Relaxed point defects in SnHfO4 (P2/m)

Each is one defect in a periodic cell, named by the atoms that it adds and removes. Nearby atoms may have rearranged, and its site needn't be the most stable one. Unless it was free, the lattice is the bulk crystal's, which may come from another functional.

Hf in place of one O atom (Hf31O119Sn30, charge +6), loosely relaxed in r2SCAN:
180
Lattice="0.0164 0 -9.6037 0 -9.6301 0 -23.9957 0 -0.001" pbc="T T T"
Sn -4.827 -9.629 -9.58
Hf -9.571 -6.417 -9.589
Sn -4.826 -6.42 -9.58
Sn -19.252 -3.216 -9.566
Hf -9.561 -3.21 -9.596
Sn -4.833 -3.211 -9.583
Sn -0.005 -3.21 -9.58
Hf -9.571 -0.002 -9.589
Hf -14.421 -3.21 -9.548
O -20.315 -8.03 -9.004
O -15.346 -8.025 -8.699
O -20.219 -4.879 -8.72
O -15.433 -4.854 -8.67
O -0.938 -4.85 -8.721
O -20.219 -1.551 -8.719
O -15.432 -1.568 -8.67
O -0.936 -1.569 -8.718
O -10.498 -8.025 -8.642
O -5.629 -8.024 -8.591
O -0.809 -8.024 -8.649
O -10.491 -4.81 -8.641
O -5.672 -4.826 -8.619
O -10.491 -1.61 -8.641
O -5.67 -1.594 -8.617
O -3.316 -3.213 -8.154
O -22.679 -9.619 -8.115
O -8.07 -9.627 -8.13
O -3.226 -9.625 -8.094
O -22.683 -6.432 -8.119
O -12.929 -6.416 -8.147
O -8.07 -6.422 -8.13
O -3.228 -6.423 -8.094
O -22.584 -3.215 -8.068
O -17.858 -3.212 -8.074
O -12.955 -3.21 -8.122
O -8.064 -3.21 -8.13
O -12.929 -0.004 -8.146
O -18.041 -9.437 -7.987
O -18.042 -6.619 -7.987
Sn -2.389 -4.776 -7.264
Sn -2.395 -1.647 -7.269
Hf -23.387 -8.025 -7.222
Sn -19.65 -8.032 -7.179
Hf -16.557 -8.026 -7.185
Hf -11.973 -8.025 -7.207
Hf -7.207 -8.024 -7.163
Sn -21.585 -4.852 -7.196
Hf -16.847 -4.8 -7.186
Hf -11.97 -4.813 -7.201
Hf -7.198 -4.815 -7.169
Sn -21.587 -1.579 -7.196
Hf -16.846 -1.624 -7.185
Hf -11.97 -1.607 -7.201
Hf -7.198 -1.604 -7.169
Sn -2.521 -8.024 -7.141
O -0.987 -9.345 -6.362
O -0.995 -6.689 -6.365
O -1.35 -3.208 -6.385
O -6.204 -9.626 -6.258
O -20.665 -9.547 -6.255
O -20.666 -6.517 -6.257
O -15.92 -6.387 -6.265
O -6.204 -6.423 -6.258
O -20.691 -3.215 -6.282
O -15.966 -3.212 -6.277
O -6.178 -3.209 -6.277
O -15.919 -0.035 -6.265
O -11.084 -9.627 -6.235
O -11.084 -6.423 -6.235
O -11.07 -3.21 -6.244
O -13.529 -8.025 -5.794
O -13.491 -4.811 -5.76
O -13.492 -1.609 -5.76
O -18.335 -8.028 -5.65
O -8.66 -8.024 -5.727
O -23.037 -4.898 -5.66
O -18.334 -4.858 -5.704
O -3.693 -4.852 -5.702
O -8.657 -4.813 -5.725
O -18.332 -1.568 -5.703
O -8.657 -1.606 -5.725
O -3.693 -1.568 -5.703
O -23.04 -1.524 -5.661
O -3.76 -8.026 -5.612
Sn -23.941 -3.21 -4.879
Hf -14.341 -6.409 -4.788
Hf -9.598 -6.417 -4.785
Sn -4.817 -6.408 -4.78
Sn -19.195 -3.213 -4.813
Hf -14.363 -3.21 -4.8
Hf -9.6 -3.21 -4.782
Sn -4.756 -3.211 -4.832
Hf -14.341 -0.01 -4.788
Hf -9.598 -0.003 -4.785
Sn -4.819 -0.014 -4.779
Sn -19.231 -6.363 -4.609
Sn -19.231 -0.064 -4.609
Sn -0.173 -6.26 -4.514
Sn -0.172 -0.158 -4.514
O -20.205 -8.028 -3.855
O -15.354 -8.026 -3.91
O -0.904 -8.024 -3.869
O -20.231 -4.766 -3.887
O -15.342 -4.815 -3.879
O -5.675 -4.799 -3.876
O -1.06 -4.656 -3.87
O -1.061 -1.761 -3.87
O -20.231 -1.66 -3.886
O -15.342 -1.606 -3.879
O -5.677 -1.623 -3.877
O -10.506 -8.025 -3.828
O -5.669 -8.025 -3.834
O -10.518 -4.817 -3.833
O -10.518 -1.603 -3.832
O -22.576 -9.614 -3.325
O -12.931 -9.627 -3.33
O -22.576 -6.44 -3.325
O -17.772 -6.42 -3.26
O -12.932 -6.423 -3.33
O -8.081 -6.417 -3.345
O -3.295 -6.404 -3.348
O -22.59 -3.212 -3.335
O -17.769 -3.213 -3.338
O -12.934 -3.21 -3.343
O -8.089 -3.21 -3.334
O -3.408 -3.209 -3.27
O -17.771 -0.005 -3.26
O -8.082 -0.002 -3.344
O -3.296 -0.014 -3.347
Sn -21.608 -8.028 -2.381
Hf -16.703 -8.027 -2.396
Hf -11.964 -8.025 -2.377
Hf -7.212 -8.024 -2.391
Sn -2.517 -8.024 -2.392
Sn -21.611 -4.775 -2.413
Hf -16.75 -4.798 -2.41
Hf -11.983 -4.807 -2.38
Hf -7.198 -4.813 -2.397
Sn -21.613 -1.649 -2.414
Hf -16.75 -1.626 -2.41
Hf -11.983 -1.612 -2.38
Hf -7.199 -1.606 -2.397
Sn -2.497 -4.777 -2.349
Sn -2.497 -1.64 -2.349
O -1.434 -9.623 -1.594
O -20.689 -6.393 -1.567
O -1.435 -6.424 -1.595
O -20.689 -0.032 -1.567
O -6.231 -9.624 -1.459
O -15.881 -6.411 -1.464
O -6.23 -6.425 -1.459
O -20.688 -3.212 -1.466
O -15.892 -3.212 -1.459
O -6.235 -3.209 -1.457
O -15.881 -0.012 -1.464
O -11.089 -6.413 -1.423
O -11.069 -3.209 -1.44
O -1.483 -3.208 -1.437
O -11.09 -0.006 -1.422
O -23.088 -8.024 -0.952
O -18.265 -8.03 -0.984
O -13.501 -8.025 -0.953
O -23.053 -4.769 -0.959
O -23.052 -1.649 -0.956
O -8.668 -8.024 -0.938
O -18.268 -4.777 -0.901
O -13.506 -4.782 -0.925
O -8.652 -4.818 -0.937
O -18.268 -1.653 -0.902
O -13.506 -1.638 -0.925
O -8.653 -1.6 -0.937
O -3.799 -8.024 -0.834
O -3.833 -4.835 -0.843
O -3.833 -1.584 -0.842
Sn -19.192 -6.398 -0.17
Sn -0.017 -6.348 -0.179
Sn -0.016 -0.068 -0.177
Sn -19.192 -0.034 -0.17
Hf -14.352 -6.396 -0.023
Hf -14.352 -0.023 -0.023

Hf in place of one O atom (Hf31O119Sn30, charge +3, atomic moments summing to 0.8 μB), loosely relaxed in r2SCAN:
180
Lattice="0.0164 0 -9.6037 0 -9.6301 0 -23.9957 0 -0.001" pbc="T T T"
Sn -19.108 -6.393 -9.573
Hf -14.318 -6.417 -9.588
Hf -9.571 -6.419 -9.602
Hf -14.32 -3.211 -9.589
Sn -19.105 -0.033 -9.572
Hf -14.318 -0.004 -9.589
Hf -9.571 0 -9.603
Sn -19.218 -3.212 -9.546
O -20.182 -8.027 -8.796
O -5.696 -8.025 -8.66
O -15.29 -4.818 -8.652
O -5.709 -4.811 -8.672
O -0.977 -4.762 -8.726
O -0.977 -1.657 -8.725
O -15.29 -1.604 -8.653
O -5.708 -1.609 -8.673
O -15.285 -8.026 -8.64
O -10.497 -8.025 -8.648
O -0.894 -8.024 -8.65
O -20.106 -4.847 -8.564
O -10.497 -4.815 -8.649
O -20.106 -1.578 -8.565
O -10.497 -1.605 -8.649
O -22.596 -6.195 -8.284
O -22.598 -0.222 -8.281
O -3.31 -6.408 -8.202
O -22.518 -3.211 -8.155
O -3.354 -3.21 -8.152
O -3.313 -0.011 -8.205
O -17.721 -9.612 -8.104
O -17.722 -6.443 -8.105
O -12.893 -6.42 -8.132
O -8.089 -6.419 -8.149
O -17.722 -3.212 -8.137
O -12.895 -3.21 -8.13
O -8.092 -3.21 -8.145
O -12.893 -0.001 -8.133
O -8.089 0 -8.148
Sn -21.933 -8.023 -7.86
Sn -2.486 -8.025 -7.264
Hf -16.705 -8.026 -7.194
Hf -11.955 -8.025 -7.187
Hf -7.196 -8.025 -7.206
Sn -21.611 -4.794 -7.154
Hf -16.735 -4.802 -7.225
Hf -11.954 -4.815 -7.187
Hf -7.191 -4.812 -7.202
Sn -2.441 -4.794 -7.241
Sn -21.611 -1.628 -7.157
Hf -16.734 -1.621 -7.225
Hf -11.954 -1.606 -7.187
Hf -7.191 -1.607 -7.203
Sn -2.444 -1.625 -7.243
O -1.495 -9.624 -6.368
O -1.49 -6.427 -6.363
O -6.249 -9.628 -6.275
O -6.248 -6.421 -6.274
O -15.871 -3.212 -6.256
O -6.243 -3.21 -6.274
O -1.461 -3.209 -6.296
O -11.059 -9.629 -6.238
O -15.904 -6.409 -6.219
O -11.058 -6.421 -6.238
O -20.708 -3.211 -6.193
O -11.058 -3.21 -6.238
O -15.904 -0.014 -6.218
O -20.77 -9.582 -6.042
O -20.774 -6.474 -6.04
O -13.486 -8.025 -5.756
O -18.271 -4.775 -5.758
O -3.841 -4.818 -5.75
O -18.27 -1.649 -5.759
O -3.843 -1.601 -5.751
O -18.278 -8.026 -5.719
O -8.658 -8.024 -5.747
O -3.849 -8.024 -5.747
O -23.092 -4.85 -5.71
O -13.472 -4.817 -5.746
O -8.658 -4.815 -5.746
O -23.089 -1.573 -5.718
O -13.472 -1.604 -5.746
O -8.658 -1.605 -5.746
Hf -21.644 -8.034 -5.046
Sn -0.205 -9.628 -4.823
Sn -19.004 -6.362 -4.768
Hf -14.358 -6.416 -4.786
Hf -9.573 -6.42 -4.797
Sn -4.814 -6.413 -4.828
Sn -0.21 -6.412 -4.807
Sn -19.187 -3.212 -4.759
Hf -14.363 -3.21 -4.788
Hf -9.573 -3.21 -4.797
Sn -4.8 -3.21 -4.828
Sn -0.016 -3.207 -4.824
Sn -18.999 -0.062 -4.769
Hf -14.359 -0.005 -4.785
Hf -9.573 0 -4.798
Sn -4.816 -0.006 -4.829
O -5.69 -8.025 -3.862
O -5.712 -4.81 -3.879
O -5.713 -1.61 -3.879
O -20.063 -8.025 -3.777
O -15.307 -8.026 -3.831
O -10.501 -8.025 -3.849
O -1.048 -8.022 -3.846
O -20.095 -4.838 -3.834
O -15.317 -4.813 -3.836
O -10.5 -4.816 -3.849
O -0.927 -4.804 -3.843
O -20.091 -1.584 -3.832
O -15.317 -1.609 -3.836
O -10.5 -1.604 -3.849
O -0.925 -1.603 -3.849
O -22.363 -9.425 -3.455
O -22.377 -6.628 -3.467
O -3.339 -6.387 -3.376
O -22.486 -3.207 -3.398
O -3.327 -3.207 -3.371
O -3.34 -0.027 -3.377
O -17.68 -9.627 -3.284
O -8.093 -9.628 -3.348
O -17.682 -6.427 -3.285
O -12.911 -6.42 -3.34
O -8.092 -6.42 -3.348
O -17.726 -3.212 -3.316
O -12.91 -3.21 -3.341
O -8.099 -3.21 -3.343
O -12.911 -0.001 -3.34
Hf -11.964 -8.025 -2.401
Hf -7.198 -8.024 -2.405
Sn -2.547 -8.023 -2.428
Sn -21.588 -4.805 -2.429
Hf -16.743 -4.798 -2.362
Hf -11.964 -4.814 -2.402
Hf -7.194 -4.812 -2.406
Sn -2.458 -4.794 -2.406
Sn -21.584 -1.612 -2.426
Hf -16.742 -1.626 -2.361
Hf -11.964 -1.606 -2.402
Hf -7.194 -1.607 -2.407
Sn -2.455 -1.617 -2.409
Hf -16.7 -8.026 -2.339
Sn -21.505 -8.027 -2.065
O -1.505 -9.6 -1.54
O -6.259 -6.419 -1.469
O -1.504 -6.445 -1.541
O -6.254 -3.209 -1.471
O -1.477 -3.206 -1.51
O -6.259 0.001 -1.47
O -11.07 -9.629 -1.445
O -15.886 -6.407 -1.401
O -11.07 -6.421 -1.445
O -20.66 -6.346 -1.401
O -20.718 -3.211 -1.421
O -15.865 -3.212 -1.425
O -11.067 -3.21 -1.447
O -20.655 -0.075 -1.395
O -15.886 -0.015 -1.401
O -23.144 -4.84 -1.074
O -23.141 -1.578 -1.07
O -13.478 -8.025 -0.954
O -18.293 -8.027 -0.936
O -8.666 -8.024 -0.947
O -3.889 -8.024 -0.93
O -18.29 -4.788 -0.911
O -13.462 -4.815 -0.943
O -8.666 -4.815 -0.948
O -3.866 -4.815 -0.935
O -18.289 -1.637 -0.912
O -13.462 -1.606 -0.944
O -8.667 -1.604 -0.948
O -3.865 -1.604 -0.938
O -22.988 -8.024 -0.691
Sn -0.167 -6.359 -0.051
Sn -23.991 -3.209 -0.061
Sn -0.168 -0.06 -0.051
Sn -4.839 -6.412 -0.012
Hf -9.585 -3.21 0
Sn -4.822 -3.21 -0.018
Sn -4.839 -0.008 -0.015

Hf in place of one O atom (Hf31O119Sn30, charge +1, atomic moments summing to 0.8 μB), loosely relaxed in r2SCAN:
180
Lattice="0.0164 0 -9.6037 0 -9.6301 0 -23.9957 0 -0.001" pbc="T T T"
Hf -14.338 -6.418 -9.584
Hf -9.571 -6.419 -9.6
Hf -14.339 -3.21 -9.586
Hf -9.571 -3.21 -9.601
Hf -14.338 -0.001 -9.584
Hf -9.571 -0.001 -9.6
Sn -19.127 -6.402 -9.532
Sn -19.213 -3.212 -9.538
Sn -19.127 -0.021 -9.533
O -20.182 -8.027 -8.748
O -10.503 -8.025 -8.65
O -5.723 -8.026 -8.69
O -0.885 -8.025 -8.652
O -10.504 -4.815 -8.651
O -5.731 -4.811 -8.698
O -0.98 -4.764 -8.735
O -0.98 -1.655 -8.735
O -10.504 -1.605 -8.651
O -5.732 -1.611 -8.699
O -15.275 -8.025 -8.632
O -15.281 -4.817 -8.643
O -15.281 -1.604 -8.643
O -20.05 -4.832 -8.525
O -20.05 -1.591 -8.525
O -22.522 -6.165 -8.389
O -22.521 -0.254 -8.392
O -3.346 -6.409 -8.217
O -22.471 -3.209 -8.2
O -3.377 -3.21 -8.165
O -3.347 -0.013 -8.218
O -17.695 -9.609 -8.095
O -17.695 -6.443 -8.095
O -12.894 -6.419 -8.128
O -8.1 -6.419 -8.145
O -17.69 -3.211 -8.132
O -12.898 -3.21 -8.127
O -8.105 -3.21 -8.141
O -12.894 0 -8.128
O -8.1 -0.001 -8.145
Sn -21.977 -8.025 -7.758
Sn -2.489 -8.026 -7.285
Sn -2.444 -4.794 -7.256
Sn -2.444 -1.626 -7.256
Hf -16.717 -8.026 -7.166
Hf -11.967 -8.025 -7.185
Hf -7.184 -8.025 -7.214
Sn -21.602 -4.8 -7.156
Hf -16.748 -4.803 -7.205
Hf -11.967 -4.814 -7.185
Hf -7.182 -4.813 -7.21
Sn -21.601 -1.619 -7.156
Hf -16.748 -1.618 -7.205
Hf -11.967 -1.605 -7.185
Hf -7.182 -1.608 -7.211
O -1.559 -6.419 -6.376
O -1.559 -0.002 -6.376
O -6.259 -6.42 -6.278
O -15.845 -3.21 -6.254
O -6.254 -3.21 -6.28
O -1.511 -3.21 -6.292
O -6.26 0.001 -6.278
O -11.055 -9.629 -6.246
O -15.861 -6.406 -6.227
O -11.055 -6.42 -6.246
O -20.673 -3.21 -6.204
O -11.054 -3.21 -6.247
O -15.861 -0.015 -6.226
O -20.742 -6.41 -5.975
O -20.741 -0.009 -5.974
O -8.661 -8.024 -5.752
O -3.881 -8.025 -5.771
O -23.112 -4.776 -5.782
O -8.66 -4.814 -5.75
O -3.876 -4.817 -5.775
O -23.113 -1.643 -5.785
O -8.66 -1.605 -5.75
O -3.876 -1.604 -5.774
O -18.23 -8.026 -5.695
O -13.466 -8.025 -5.736
O -18.228 -4.781 -5.722
O -13.455 -4.814 -5.726
O -18.229 -1.64 -5.722
O -13.455 -1.605 -5.726
Hf -21.732 -8.024 -5.035
Sn -0.165 -9.603 -4.889
Sn -0.167 -6.444 -4.887
Sn -19.048 -6.37 -4.756
Hf -14.368 -6.416 -4.772
Hf -9.576 -6.42 -4.804
Sn -4.81 -6.414 -4.834
Sn -19.184 -3.211 -4.757
Hf -14.377 -3.21 -4.775
Hf -9.578 -3.21 -4.804
Sn -4.795 -3.211 -4.835
Sn -0.019 -3.21 -4.827
Sn -19.049 -0.052 -4.756
Hf -14.368 -0.004 -4.772
Hf -9.576 0 -4.804
Sn -4.811 -0.007 -4.835
O -10.508 -8.025 -3.855
O -5.724 -8.025 -3.885
O -1.124 -8.025 -3.863
O -10.508 -4.816 -3.855
O -5.741 -4.806 -3.898
O -0.93 -4.833 -3.883
O -10.508 -1.604 -3.855
O -5.741 -1.615 -3.898
O -0.929 -1.584 -3.884
O -20.055 -8.026 -3.794
O -15.298 -8.025 -3.821
O -20.039 -4.809 -3.773
O -15.304 -4.815 -3.822
O -20.038 -1.614 -3.772
O -15.304 -1.606 -3.822
O -22.311 -9.45 -3.351
O -22.311 -6.6 -3.351
O -3.392 -6.381 -3.351
O -22.47 -3.209 -3.4
O -3.332 -3.209 -3.382
O -3.393 -0.036 -3.351
O -17.674 -9.624 -3.288
O -8.112 -9.629 -3.347
O -17.674 -6.428 -3.288
O -12.904 -6.42 -3.33
O -8.112 -6.421 -3.347
O -17.695 -3.211 -3.314
O -12.907 -3.21 -3.331
O -8.12 -3.21 -3.341
O -12.904 0 -3.33
Hf -11.967 -8.025 -2.395
Hf -7.199 -8.025 -2.415
Sn -2.533 -8.024 -2.436
Sn -21.58 -4.815 -2.421
Hf -16.77 -4.801 -2.353
Hf -11.969 -4.814 -2.396
Hf -7.197 -4.813 -2.416
Sn -2.43 -4.803 -2.428
Sn -21.58 -1.604 -2.42
Hf -16.77 -1.621 -2.354
Hf -11.969 -1.606 -2.397
Hf -7.197 -1.608 -2.417
Sn -2.43 -1.613 -2.429
Hf -16.733 -8.026 -2.334
Sn -21.468 -8.026 -2.056
O -1.542 -9.609 -1.505
O -6.276 -6.418 -1.48
O -1.541 -6.438 -1.506
O -6.272 -3.21 -1.482
O -1.488 -3.208 -1.515
O -6.277 -0.002 -1.481
O -15.865 -6.41 -1.41
O -11.061 -6.42 -1.447
O -20.618 -6.342 -1.363
O -20.717 -3.21 -1.393
O -15.852 -3.21 -1.427
O -11.06 -3.21 -1.45
O -20.617 -0.079 -1.364
O -15.865 -0.011 -1.411
O -11.061 0.001 -1.447
O -23.168 -4.82 -1.106
O -23.169 -1.598 -1.107
O -3.916 -8.025 -0.96
O -3.883 -4.809 -0.967
O -3.883 -1.611 -0.968
O -18.263 -8.026 -0.9
O -13.46 -8.025 -0.939
O -8.671 -8.024 -0.947
O -18.259 -4.795 -0.882
O -13.45 -4.814 -0.931
O -8.671 -4.815 -0.947
O -18.259 -1.628 -0.882
O -13.45 -1.605 -0.931
O -8.671 -1.604 -0.947
O -23.031 -8.024 -0.763
Sn -0.132 -6.358 -0.07
Sn -23.975 -3.21 -0.06
Sn -0.132 -0.061 -0.071
Sn -4.835 -6.411 -0.039
Sn -4.817 -3.211 -0.043
Sn -4.836 -0.011 -0.04

Hf in place of one O atom (Hf31O119Sn30, charge +5, atomic moments summing to 0.7 μB), loosely relaxed in r2SCAN:
180
Lattice="0.0164 0 -9.6037 0 -9.6301 0 -23.9957 0 -0.001" pbc="T T T"
Hf -9.563 -6.418 -9.593
Sn -4.822 -6.413 -9.599
Sn -19.26 -3.213 -9.559
Hf -9.554 -3.211 -9.6
Sn -4.798 -3.211 -9.586
Sn -0.009 -3.21 -9.575
Hf -9.563 -0.004 -9.593
Sn -4.823 -0.009 -9.599
Hf -14.421 -3.21 -9.544
O -20.293 -8.028 -8.993
O -15.34 -8.025 -8.697
O -20.207 -4.883 -8.709
O -15.428 -4.856 -8.668
O -0.942 -4.841 -8.72
O -15.428 -1.565 -8.668
O -0.941 -1.58 -8.718
O -20.207 -1.543 -8.709
O -10.496 -8.026 -8.647
O -5.647 -8.026 -8.614
O -0.862 -8.026 -8.647
O -10.494 -4.811 -8.648
O -5.686 -4.818 -8.644
O -10.494 -1.61 -8.648
O -5.686 -1.604 -8.643
O -22.693 -9.606 -8.072
O -8.072 -9.629 -8.135
O -22.695 -6.446 -8.072
O -12.924 -6.418 -8.145
O -8.072 -6.422 -8.135
O -3.287 -6.4 -8.122
O -22.565 -3.213 -8.08
O -17.855 -3.211 -8.073
O -12.954 -3.211 -8.119
O -8.075 -3.211 -8.129
O -3.302 -3.21 -8.129
O -12.924 -0.004 -8.145
O -3.287 -0.02 -8.123
O -18.024 -9.438 -7.977
O -18.024 -6.615 -7.977
Hf -23.446 -8.027 -7.174
Sn -19.666 -8.028 -7.16
Hf -16.551 -8.026 -7.177
Hf -11.963 -8.025 -7.207
Hf -7.194 -8.026 -7.176
Sn -2.591 -8.025 -7.198
Sn -21.594 -4.853 -7.191
Hf -16.852 -4.802 -7.181
Hf -11.962 -4.813 -7.202
Hf -7.186 -4.814 -7.18
Sn -2.37 -4.799 -7.241
Sn -21.595 -1.573 -7.192
Hf -16.851 -1.62 -7.181
Hf -11.962 -1.608 -7.202
Hf -7.186 -1.607 -7.181
Sn -2.371 -1.62 -7.241
O -1.148 -9.416 -6.419
O -1.15 -6.63 -6.419
O -1.36 -3.209 -6.355
O -15.91 -6.383 -6.262
O -6.213 -6.421 -6.259
O -20.67 -3.212 -6.294
O -15.959 -3.211 -6.279
O -6.182 -3.21 -6.283
O -15.91 -0.038 -6.262
O -6.213 0.001 -6.259
O -20.63 -9.564 -6.244
O -11.078 -9.628 -6.237
O -20.629 -6.492 -6.244
O -11.078 -6.423 -6.237
O -11.066 -3.21 -6.245
O -13.522 -8.025 -5.794
O -13.487 -4.81 -5.761
O -13.487 -1.61 -5.761
O -18.32 -8.026 -5.65
O -8.657 -8.025 -5.734
O -23.032 -4.88 -5.673
O -18.313 -4.852 -5.685
O -3.717 -4.853 -5.704
O -8.655 -4.812 -5.732
O -18.313 -1.57 -5.685
O -8.655 -1.608 -5.732
O -3.717 -1.567 -5.704
O -23.033 -1.538 -5.675
O -3.803 -8.027 -5.637
Hf -14.338 -6.407 -4.79
Hf -9.585 -6.417 -4.79
Sn -4.818 -6.406 -4.779
Sn -23.961 -3.209 -4.849
Sn -19.203 -3.211 -4.808
Hf -14.366 -3.21 -4.804
Hf -9.588 -3.21 -4.785
Sn -4.747 -3.211 -4.839
Hf -14.338 -0.013 -4.79
Hf -9.585 -0.004 -4.79
Sn -4.82 -0.018 -4.779
Sn -19.237 -6.359 -4.602
Sn -0.102 -6.349 -4.597
Sn -19.236 -0.063 -4.602
Sn -0.101 -0.067 -4.597
O -15.35 -8.026 -3.914
O -20.225 -4.761 -3.871
O -15.341 -4.816 -3.88
O -5.686 -4.791 -3.881
O -1.014 -4.744 -3.889
O -20.225 -1.661 -3.871
O -1.014 -1.673 -3.89
O -15.341 -1.605 -3.88
O -5.687 -1.631 -3.881
O -20.194 -8.026 -3.843
O -10.503 -8.026 -3.834
O -5.689 -8.026 -3.846
O -0.979 -8.024 -3.843
O -10.519 -4.818 -3.84
O -10.519 -1.603 -3.84
O -22.576 -9.62 -3.277
O -12.93 -9.627 -3.33
O -22.576 -6.431 -3.278
O -17.767 -6.42 -3.256
O -12.93 -6.424 -3.33
O -8.084 -6.414 -3.345
O -3.329 -6.404 -3.331
O -22.592 -3.21 -3.317
O -17.768 -3.212 -3.331
O -12.936 -3.211 -3.345
O -8.094 -3.211 -3.331
O -3.362 -3.21 -3.308
O -17.767 -0.002 -3.256
O -8.084 -0.007 -3.345
O -3.33 -0.016 -3.331
Sn -21.61 -8.026 -2.367
Hf -16.698 -8.026 -2.395
Hf -11.956 -8.026 -2.38
Hf -7.211 -8.026 -2.4
Sn -2.515 -8.025 -2.395
Sn -21.622 -4.78 -2.399
Hf -16.751 -4.793 -2.408
Hf -11.979 -4.806 -2.385
Hf -7.185 -4.809 -2.398
Sn -2.469 -4.787 -2.373
Sn -21.622 -1.64 -2.398
Hf -16.751 -1.629 -2.408
Hf -11.98 -1.615 -2.385
Hf -7.185 -1.612 -2.398
Sn -2.468 -1.631 -2.373
O -1.457 -9.623 -1.559
O -20.663 -6.394 -1.56
O -1.457 -6.426 -1.559
O -20.661 -0.027 -1.561
O -6.237 -9.624 -1.467
O -15.873 -6.409 -1.465
O -6.236 -6.427 -1.467
O -20.687 -3.211 -1.457
O -15.886 -3.211 -1.456
O -6.232 -3.21 -1.456
O -1.457 -3.209 -1.469
O -15.873 -0.013 -1.465
O -11.086 -6.412 -1.427
O -11.067 -3.21 -1.445
O -11.087 -0.008 -1.426
O -18.239 -8.028 -0.966
O -13.495 -8.025 -0.953
O -23.08 -8.025 -0.921
O -8.669 -8.025 -0.943
O -3.817 -8.026 -0.85
O -23.044 -4.781 -0.926
O -18.253 -4.773 -0.888
O -13.501 -4.78 -0.924
O -8.652 -4.819 -0.939
O -3.835 -4.824 -0.875
O -18.253 -1.652 -0.889
O -23.044 -1.639 -0.925
O -13.501 -1.64 -0.924
O -8.652 -1.602 -0.939
O -3.834 -1.597 -0.875
Sn -19.183 -6.396 -0.16
Sn -0.03 -6.36 -0.152
Sn -0.029 -0.061 -0.153
Sn -19.183 -0.031 -0.16
Hf -14.347 -6.396 -0.022
Hf -14.347 -0.024 -0.022
